Relaxed surfaces of CuInSe2 (P-4m2)

Miller indices refer to the conventional cell with roughly a = 4.1 Å, c = 5.8 Å. A slab's termination, or an adsorbate's site, needn't be the most stable one. Unless it was free, the lattice is the bulk crystal's, which may come from another functional.

A (301) slab (8 Cu, 8 In and 16 Se atoms), relaxed in r2SCAN+rVV10 with the first 13 atoms held:
32
Lattice="4.1039 0 0 0 17.733 0 0 0 24.0289" pbc="T T F"
Se 2.052 12.418 10.124
Se 0 3.89 10.205
In 2.052 7.917 11.163
Cu 0 16.783 11.163
Se 2.052 0.28 11.455
Se 0 9.485 11.536
Cu 0 4.645 12.493
In 2.052 13.511 12.493
Se 2.052 5.874 12.786
Se 0 15.079 12.866
In 2.052 1.373 13.824
Cu 0 10.239 13.824
Se 2.052 11.468 14.117
Se 0 10.905 7.198
Se 2.052 1.317 7.338
Cu 0 0.259 7.836
In 2.052 14.36 8.117
In 2.052 9.714 8.202
Se 2.052 7.098 8.65
Se 0 15.915 8.929
Cu 0 5.977 9.136
In 2.052 2.277 9.685
Cu 0 11.108 9.698
Se 0 2.953 14.138
Cu 0 16.058 15.133
In 2.052 7.01 15.216
Se 0 8.587 15.541
Se 2.052 17.204 15.537
Cu 0 4.327 16.048
In 2.052 13.118 16.075
Se 2.052 5.034 16.853
Se 0 14.311 16.981
